Relaxed surfaces of TiSb (P63/mmc)

Miller indices refer to the conventional cell with roughly a = 4.1 Å, c = 6.2 Å. A slab's termination, or an adsorbate's site, needn't be the most stable one. Unless it was free, the lattice is the bulk crystal's, which may come from another functional.

A (10-10) slab (8 Sb and 8 Ti atoms), relaxed in RPBE with the first 8 atoms held:
16
Lattice="4.0931 0 0 0 6.2722 0 0 0 27.7059" pbc="T T F"
Sb 0 4.704 10.897
Ti 2.047 0 12.08
Ti 2.047 3.136 12.08
Sb 0 1.568 13.262
Sb 2.047 4.704 14.444
Ti 0 0 15.626
Ti 0 3.136 15.626
Sb 2.047 1.568 16.809
Sb 2.047 4.704 7.249
Ti 0 3.27 8.547
Ti 0 6.138 8.547
Sb 2.047 1.568 9.656
Sb 0 4.704 18.049
Ti 2.047 0.134 19.159
Ti 2.047 3.002 19.159
Sb 0 1.568 20.457

A (10-10) slab with N added as an adsorbate (1 N, 16 Sb and 16 Ti atoms), relaxed in RPBE with the first 24 atoms held:
33
Lattice="4.0931 6.2722 0 -4.0931 6.2722 0 0 0 27.7059" pbc="T T F"
Sb -2.047 4.704 5.999
Sb 2.047 4.704 5.999
Ti 0 3.27 7.297
Ti 0 6.138 7.297
Ti 0 9.542 7.297
Ti 0 12.411 7.297
Sb -2.047 7.84 8.406
Sb 2.047 7.84 8.406
Sb 0 4.704 9.647
Sb 0 10.976 9.647
Ti -2.047 3.136 10.83
Ti 2.047 3.136 10.83
Ti -2.047 6.272 10.83
Ti 2.047 6.272 10.83
Sb 0 1.568 12.012
Sb 0 7.84 12.012
Sb -2.047 4.704 13.194
Sb 2.047 4.704 13.194
Ti 0 0 14.376
Ti 0 3.136 14.376
Ti 0 6.272 14.376
Ti 0 9.408 14.376
Sb -2.047 7.84 15.559
Sb 2.047 7.84 15.559
Sb 0.027 4.704 16.744
Sb -0.027 10.976 16.744
Ti 2.047 6.383 17.908
Ti -2.047 9.298 17.908
Ti -2.047 3.267 18.202
Ti -2.047 6.141 18.202
Sb 0 1.568 19.181
Sb 0 7.84 19.181
N -2.047 4.704 19.29

A (10-10) slab (16 Sb and 16 Ti atoms), relaxed in RPBE with the first 24 atoms held:
32
Lattice="4.0931 6.2722 0 -4.0931 6.2722 0 0 0 27.7059" pbc="T T F"
Sb -2.047 4.704 5.999
Sb 2.047 4.704 5.999
Ti 0 3.27 7.297
Ti 0 6.138 7.297
Ti 0 9.542 7.297
Ti 0 12.411 7.297
Sb -2.047 7.84 8.406
Sb 2.047 7.84 8.406
Sb 0 4.704 9.647
Sb 0 10.976 9.647
Ti -2.047 3.136 10.83
Ti 2.047 3.136 10.83
Ti -2.047 6.272 10.83
Ti 2.047 6.272 10.83
Sb 0 1.568 12.012
Sb 0 7.84 12.012
Sb -2.047 4.704 13.194
Sb 2.047 4.704 13.194
Ti 0 0 14.376
Ti 0 3.136 14.376
Ti 0 6.272 14.376
Ti 0 9.408 14.376
Sb -2.047 7.84 15.559
Sb 2.047 7.84 15.559
Sb -0.001 4.704 16.799
Sb 0.001 10.976 16.799
Ti -2.047 6.408 17.908
Ti 2.047 6.404 17.904
Ti -2.047 9.277 17.904
Ti 2.047 9.272 17.908
Sb 0 1.568 19.207
Sb 0 7.84 19.207
